Relaxed point defects in HfI4 (C2/c)

Each is one defect in a periodic cell, named by the atoms that it adds and removes. Nearby atoms may have rearranged, and its site needn't be the most stable one. Unless it was free, the lattice is the bulk crystal's, which may come from another functional.

Te in place of one I atom (Hf12I47Te, charge -1), relaxed in r2SCAN+rVV10:
60
Lattice="0 11.8132 0 5.7307 0 -11.5774 -11.9702 5.9066 -11.5678" pbc="T T T"
I -6.27 10.239 -21.855
I -6.195 16.329 -21.754
Hf -6.076 7.535 -21.538
I -6.09 13.288 -18.925
Te -6.312 7.305 -18.837
I -3.275 10.444 -18.763
Hf -3.413 13.455 -18.814
I -3.17 4.317 -18.706
I -3.22 7.496 -16.035
I -3.142 13.186 -15.982
I -9.122 13.412 -16.02
I -0.103 4.529 -15.852
I -9.105 7.27 -15.949
Hf -3.02 10.174 -15.94
I -6.008 10.42 -15.858
Hf -8.926 16.112 -15.928
I -0.329 10.349 -15.806
I -6.232 16.269 -15.788
I 2.825 10.333 -13.154
I -3.049 4.447 -13.145
I 2.628 4.516 -13.085
I -8.949 10.34 -13.144
I -3.268 10.429 -13.098
I -9.171 16.323 -13.08
Hf -0.361 4.271 -13.014
I -0.235 7.28 -12.964
Hf -6.272 10.172 -13.029
I -6.129 13.186 -12.968
I -6.031 7.495 -12.911
I -0.154 13.402 -12.913
I -6.101 4.314 -10.253
I -0.109 4.529 -10.187
I -0.204 10.218 -10.238
I -6.004 10.44 -10.192
I 2.924 1.404 -10.109
I -2.971 7.293 -10.062
Hf 0.034 7.541 -10.128
I -8.869 13.192 -10.069
Hf -5.876 13.446 -10.137
I -9.083 7.36 -10.03
I 2.71 7.364 -10.013
I -3.189 13.279 -9.998
I 0.069 1.446 -7.399
I -5.917 7.376 -7.362
Hf 2.848 1.663 -7.266
I -0.237 7.286 -7.296
I -6.141 13.189 -7.303
I -3.098 4.532 -7.172
Hf -3.23 7.54 -7.224
I 2.798 10.417 -7.172
I 2.865 4.37 -7.104
I -3.001 10.22 -7.113
I -3.067 13.397 -4.465
I -2.972 7.272 -4.396
Hf -2.83 4.258 -4.34
I 0.05 10.416 -4.287
I -0.155 4.415 -4.216
I -0.079 1.343 -1.372
Hf -0.207 10.224 -1.433
I 0.023 7.518 -1.326

Te in place of one I atom (Hf12I47Te, charge +1), relaxed in r2SCAN+rVV10:
60
Lattice="0 11.8132 0 5.7307 0 -11.5774 -11.9702 5.9066 -11.5678" pbc="T T T"
I -6.255 10.276 -22.077
Hf -6.122 7.605 -21.836
I -6.224 16.425 -21.718
Te -6.502 7.873 -18.872
I -6.089 13.258 -18.936
Hf -3.391 13.469 -18.787
I -3.247 4.345 -18.662
I -3.242 10.473 -18.734
I -3.242 7.517 -16.065
I -9.19 7.223 -16.032
I -3.145 13.203 -15.958
I -9.064 13.378 -15.971
I -0.105 4.526 -15.881
Hf -2.98 10.198 -15.893
I -0.299 10.349 -15.787
I -5.973 10.468 -15.783
Hf -8.923 16.059 -15.805
I -6.255 16.369 -15.824
I -3.063 4.46 -13.168
I -8.931 10.332 -13.151
Hf -0.384 4.262 -13.053
I 2.614 4.509 -13.099
I 2.835 10.317 -13.136
I -3.249 10.424 -13.057
I -0.223 7.275 -12.967
Hf -6.245 10.18 -12.952
I -9.169 16.371 -13.023
I -6.109 13.193 -12.935
I -0.161 13.394 -12.927
I -6.051 7.497 -12.847
I -6.1 4.35 -10.234
I -0.128 4.52 -10.212
I -0.171 10.205 -10.234
I 2.861 1.321 -10.148
I -2.959 7.293 -10.058
Hf 0.019 7.519 -10.139
I -6.003 10.465 -10.137
Hf -5.875 13.483 -10.109
I 2.714 7.282 -9.971
I -8.872 13.221 -10.047
I -3.191 13.308 -9.99
I -9.202 7.376 -9.839
I -0.056 1.632 -7.394
Hf 2.565 1.232 -7.307
I 3.526 3.963 -7.259
I -0.216 7.252 -7.296
I -5.906 7.386 -7.347
I -6.143 13.242 -7.269
I -3.105 4.54 -7.176
Hf -3.225 7.548 -7.22
I 2.838 10.28 -7.203
I -2.974 10.228 -7.112
I -3.045 13.395 -4.473
Hf -2.844 4.265 -4.353
I -2.972 7.271 -4.39
I 0.058 10.32 -4.274
I -0.141 4.447 -4.22
I -0.092 1.347 -1.481
Hf -0.225 10.163 -1.424
I 0.059 7.503 -1.263

Te in place of one I atom (Hf12I47Te, atomic moments summing to 0.6 μB), loosely relaxed in r2SCAN+rVV10:
60
Lattice="0 11.8132 0 5.7307 0 -11.5774 -11.9702 5.9066 -11.5678" pbc="T T T"
I -6.271 10.219 -21.876
Hf -6.062 7.536 -21.708
I -6.192 16.363 -21.723
Te -6.362 7.485 -18.86
I -6.092 13.28 -18.939
Hf -3.407 13.465 -18.804
I -3.221 4.341 -18.699
I -3.262 10.455 -18.748
I -9.149 7.238 -15.973
I -3.215 7.507 -16.031
I -3.152 13.198 -15.975
I -9.097 13.4 -16.042
I -0.106 4.535 -15.865
Hf -2.998 10.186 -15.913
Hf -8.917 16.089 -15.884
I -5.987 10.436 -15.821
I -0.314 10.361 -15.8
I -6.231 16.31 -15.813
I -3.061 4.456 -13.155
I 2.621 4.512 -13.09
I -8.94 10.348 -13.138
I 2.839 10.299 -13.129
I -3.257 10.434 -13.077
I -9.168 16.318 -13.061
Hf -0.377 4.27 -13.033
I -0.236 7.281 -12.967
Hf -6.257 10.181 -12.992
I -6.114 13.192 -12.954
I -6.029 7.502 -12.888
I -0.164 13.402 -12.93
I -6.103 4.334 -10.245
I -0.114 4.532 -10.201
I -0.191 10.219 -10.226
I -5.997 10.456 -10.165
I 2.894 1.363 -10.123
I -2.967 7.295 -10.059
I -9.101 7.363 -10.051
Hf 0.027 7.536 -10.134
I -8.868 13.203 -10.059
Hf -5.874 13.468 -10.124
I 2.711 7.341 -9.998
I -3.19 13.298 -9.992
I -0.026 1.534 -7.384
I -5.913 7.389 -7.357
Hf 2.677 1.53 -7.282
I -0.224 7.263 -7.299
I -6.148 13.226 -7.285
I -3.108 4.534 -7.173
Hf -3.227 7.542 -7.224
I 2.839 10.42 -7.188
I 3.119 4.22 -7.114
I -2.983 10.221 -7.114
I -3.071 13.398 -4.462
I -2.972 7.272 -4.393
Hf -2.838 4.262 -4.345
I 0.048 10.354 -4.277
I -0.149 4.426 -4.218
I -0.108 1.323 -1.433
Hf -0.209 10.174 -1.431
I 0.053 7.49 -1.268
